Relaxed surfaces of V3GaC2 (P63/mmc)

Miller indices refer to the conventional cell with roughly a = 3.0 Å, c = 17.5 Å. A slab's termination, or an adsorbate's site, needn't be the most stable one. Unless it was free, the lattice is the bulk crystal's, which may come from another functional.

A (10-10) slab (20 C, 10 Ga and 30 V atoms), relaxed in r2SCAN:
60
Lattice="2.9187 0 0 0 17.6025 0 0 0 29.7259" pbc="T T F"
Ga 0 4.401 7.416
V 1.459 2.364 8.379
V 1.459 6.437 8.379
C 0 1.174 8.908
C 0 7.627 8.908
V 1.459 0.094 9.918
Ga 1.459 4.401 9.945
V 1.459 8.707 9.918
C 0 10.048 10.57
C 0 16.356 10.57
V 0 2.289 10.696
V 0 6.512 10.696
C 1.459 1.226 11.533
C 1.459 7.575 11.533
V 1.459 11.008 11.458
V 1.459 15.396 11.458
Ga 0 13.202 12.121
V 0 0.03 12.386
Ga 0 4.401 12.368
V 0 8.771 12.386
C 1.459 10.025 13.149
C 1.459 16.379 13.149
V 1.459 2.305 13.206
V 1.459 6.496 13.206
C 0 1.244 14.044
C 0 7.557 14.044
V 0 11.095 13.995
V 0 15.309 13.995
Ga 1.459 13.202 14.746
V 1.459 0 14.863
V 1.459 8.801 14.863
Ga 1.459 4.401 14.98
V 0 2.294 15.731
V 0 6.508 15.731
C 0 10.045 15.682
C 0 16.358 15.682
V 1.459 11.106 16.519
V 1.459 15.298 16.519
C 1.459 1.223 16.577
C 1.459 7.578 16.577
V 0 8.831 17.339
V 0 17.573 17.339
Ga 0 13.202 17.358
Ga 0 4.401 17.605
C 1.459 10.028 18.192
C 1.459 16.376 18.192
V 1.459 2.206 18.267
V 1.459 6.595 18.267
V 0 11.09 19.029
V 0 15.313 19.029
C 0 1.246 19.156
C 0 7.555 19.156
V 1.459 8.896 19.808
Ga 1.459 13.202 19.781
V 1.459 17.508 19.808
C 0 9.975 20.818
C 0 16.428 20.818
V 1.459 11.165 21.347
V 1.459 15.238 21.347
Ga 0 13.202 22.309

A (0001) slab (4 C, 2 Ga and 6 V atoms), relaxed in r2SCAN with the first 5 atoms held:
12
Lattice="2.9187 0 0 -1.4593 2.5276 0 0 0 30.0547" pbc="T T F"
V 1.459 0.843 11.866
Ga 0 0 13.973
V 1.459 0.843 16.081
C 0 1.685 17.141
V 0 0 18.374
V 0 1.685 7.352
C 1.459 0.843 8.322
V 0 0 9.597
C 0 1.685 10.814
C 1.459 0.843 19.611
V 0 1.685 20.674
Ga 0 0 22.805

A (10-11) slab (20 C, 10 Ga and 30 V atoms), relaxed in r2SCAN with the first 32 atoms held:
60
Lattice="2.9187 0 0 1.4593 17.7831 0 0 0 29.6893" pbc="T T F"
V 1.459 17.065 11.658
C 1.459 6.893 11.9
Ga 2.919 3.637 12.284
C 2.919 15.724 12.317
V 1.459 10.383 12.401
V 1.459 1.431 12.818
V 2.919 7.993 12.909
V 1.459 14.555 13.001
V 1.459 5.604 13.418
C 2.919 0.262 13.502
Ga 2.919 12.349 13.535
C 1.459 9.094 13.919
V 2.919 16.705 14.16
C 2.919 6.533 14.402
Ga 1.459 3.278 14.786
C 1.459 15.365 14.819
V 2.919 10.023 14.903
V 2.919 1.072 15.32
V 1.459 7.634 15.411
V 2.919 14.196 15.503
V 2.919 5.245 15.92
Ga 1.459 11.99 16.037
C 2.919 17.686 16.004
C 2.919 8.735 16.421
V 1.459 16.346 16.662
C 1.459 6.174 16.904
Ga 2.919 2.919 17.288
C 2.919 15.006 17.321
V 1.459 9.664 17.405
V 1.459 0.713 17.822
V 2.919 7.275 17.913
V 1.459 13.837 18.005
Ga 2.919 4.344 7.428
V 1.459 2.158 8.057
C 2.919 0.9 8.407
V 1.459 6.263 8.651
C 2.919 7.369 9.348
V 2.919 17.47 9.254
C 1.459 16.037 9.726
Ga 1.459 3.979 9.884
V 2.919 1.769 10.33
V 1.459 8.304 10.518
V 2.919 14.979 10.491
V 2.919 5.973 10.921
C 1.459 0.593 11.004
Ga 1.459 12.734 10.986
C 2.919 9.523 11.369
V 1.459 4.933 18.426
Ga 2.919 11.59 18.573
C 1.459 17.41 18.574
C 1.459 8.367 18.915
V 2.919 15.977 19.035
C 2.919 5.73 19.46
V 2.919 9.299 19.946
C 1.459 14.778 19.901
V 1.459 6.964 20.291
V 2.919 13.545 20.292
Ga 1.459 11.428 21.076
C 2.919 7.869 21.481
V 1.459 8.968 22.095

A (20-21) slab (36 C, 18 Ga and 54 V atoms), relaxed in r2SCAN with the first 61 atoms held:
108
Lattice="2.9187 0 0 1.4593 35.2957 0 0 0 29.3259" pbc="T T F"
C 2.919 16.086 11.499
C 1.459 7.247 11.709
Ga 1.459 30.544 11.692
V 2.919 19.603 11.751
V 1.459 10.764 11.961
V 1.459 34.934 12.007
V 2.919 23.808 12.053
Ga 2.919 4.027 12.322
V 1.459 14.969 12.263
C 2.919 27.325 12.306
C 1.459 18.486 12.516
V 2.919 8.417 12.637
C 2.919 33.643 12.759
V 1.459 1.865 13.012
Ga 2.919 12.806 12.953
C 1.459 24.804 12.969
V 1.459 28.321 13.222
V 1.459 6.069 13.314
V 2.919 17.195 13.268
V 1.459 32.526 13.524
C 1.459 9.586 13.566
Ga 2.919 21.585 13.583
C 2.919 0.747 13.776
V 2.919 25.974 13.898
C 1.459 15.905 14.02
C 2.919 7.066 14.23
Ga 2.919 30.363 14.213
V 1.459 19.422 14.272
V 2.919 10.583 14.482
V 2.919 34.753 14.528
V 1.459 23.627 14.574
Ga 1.459 3.846 14.843
V 2.919 14.788 14.784
C 1.459 27.143 14.827
C 2.919 18.304 15.037
V 1.459 8.236 15.159
C 1.459 33.462 15.28
V 2.919 1.684 15.533
Ga 1.459 12.625 15.474
C 2.919 24.623 15.49
V 2.919 28.14 15.743
V 2.919 5.888 15.835
V 1.459 17.014 15.789
V 2.919 32.345 16.045
C 2.919 9.405 16.087
Ga 1.459 21.404 16.104
C 1.459 0.566 16.297
V 1.459 25.793 16.419
C 2.919 15.724 16.541
Ga 1.459 30.182 16.734
C 1.459 6.885 16.751
V 2.919 19.241 16.793
V 1.459 10.402 17.004
V 1.459 34.572 17.049
V 2.919 23.446 17.095
V 1.459 14.607 17.305
C 2.919 26.962 17.348
Ga 2.919 3.665 17.365
C 1.459 18.123 17.558
V 2.919 8.055 17.68
C 2.919 33.281 17.802
Ga 2.919 4.385 7.427
V 1.459 2.249 8.213
V 1.459 6.386 8.511
C 2.919 1.018 8.651
Ga 2.919 21.942 8.671
C 2.919 7.543 9.127
V 1.459 19.807 9.458
V 2.919 35.162 9.582
V 1.459 23.942 9.758
Ga 1.459 4.199 9.903
C 2.919 18.581 9.91
V 1.459 8.552 10.223
C 1.459 33.764 10.154
C 2.919 25.088 10.383
V 2.919 2.024 10.506
V 2.919 6.264 10.798
V 1.459 17.436 10.866
C 2.919 9.856 10.992
V 2.919 32.765 10.997
Ga 1.459 21.76 11.149
C 1.459 0.899 11.262
V 1.459 26.092 11.493
Ga 2.919 12.404 18.034
V 1.459 1.442 18.059
C 1.459 24.354 18.065
V 2.919 16.785 18.178
V 1.459 27.942 18.259
V 1.459 5.754 18.353
C 1.459 9.215 18.601
V 1.459 32.17 18.562
V 2.919 25.656 18.835
C 2.919 0.431 18.897
C 1.459 15.659 19.14
Ga 2.919 29.998 19.162
C 2.919 6.622 19.329
V 2.919 34.331 19.471
V 2.919 10.215 19.565
V 2.919 14.465 19.623
C 1.459 26.664 19.933
V 1.459 7.91 20.072
C 1.459 33.182 20.408
Ga 1.459 12.412 20.55
V 2.919 27.816 20.555
V 2.919 31.95 20.85
C 2.919 8.897 21.195
Ga 1.459 29.816 21.64
V 1.459 10.034 21.733
